Relaxed structures: Fm-3m LaH2(111) on P-3m1 Co2AlSi2(0001)

1 cell of LaH2(111) on 1 of Co2AlSi2(0001), with [1-10] along [11-20]; the film is strained by −2.8% and −2.8% in the plane and +1.3% along its normal. The learned potential PET-MAD placed the film on the substrate, for up to three pairs of terminations. DFT then relaxed up to 6 Å on each side of the interface, with the rest of the substrate held and the rest of the film rigid, and the same atoms of each slab alone.

The interface (3 Al, 6 Co, 8 H, 4 La and 6 Si atoms), relaxed in r2SCAN+rVV10:
27
Lattice="3.8839 0 0 -1.9419 3.3635 0 0 0 38.4" pbc="T T F"
Si 0 2.247 6.648
Co 1.943 1.126 7.392
Al 0 0.006 8.06
Co 0 2.248 8.935
Si 1.942 1.126 9.726
Si -0.001 2.244 11.162
Co 1.942 1.121 11.998
Al 0 0 12.74
Co 0 2.242 13.481
Si 1.944 1.12 14.319
Si -0.002 2.242 15.738
Co 1.946 1.116 16.559
Al 1.943 3.361 17.331
Co -0.002 2.241 18.179
Si 1.944 1.117 18.787
H 1.941 1.119 20.54
La 1.941 3.36 20.92
H -0.002 2.24 21.831
H -1.937 3.355 23.361
La 0.004 2.234 24.267
H 1.948 1.112 25.116
H 0.006 2.233 26.688
La 1.95 1.111 27.56
H -1.937 3.356 28.461
H 1.941 1.11 30.004
La 1.947 3.353 30.801
H 0.003 2.233 31.763

The slab of P-3m1 Co2AlSi2(0001) alone (3 Al, 6 Co and 6 Si atoms), relaxed in r2SCAN+rVV10:
15
Lattice="3.8839 0 0 -1.9419 3.3635 0 0 0 25.6" pbc="T T F"
Si 0 2.247 6.707
Co 1.943 1.126 7.451
Al 0 0.006 8.12
Co 0 2.248 8.995
Si 1.942 1.126 9.786
Si -0.001 2.244 11.222
Co 1.942 1.121 12.058
Al 0 0 12.799
Co 0 2.242 13.541
Si 1.942 1.121 14.393
Si 0.003 2.241 15.811
Co 1.942 1.122 16.622
Al -1.939 3.363 17.473
Co 0.005 2.24 18.164
Si 1.943 1.121 18.916

The strained slab of Fm-3m LaH2(111) alone (8 H and 4 La atoms), relaxed in r2SCAN+rVV10:
12
Lattice="3.8839 0 0 -1.9419 3.3635 0 0 0 25.6" pbc="T T F"
H 1.946 1.107 6.942
La 1.944 3.35 7.924
H 0.001 2.229 8.704
H 1.943 3.351 10.253
La 0.001 2.23 11.144
H 1.945 1.108 12.01
H 0.003 2.229 13.581
La 1.947 1.107 14.454
H 1.944 3.351 15.355
H 1.939 1.105 16.898
La 1.944 3.348 17.695
H 0 2.229 18.657
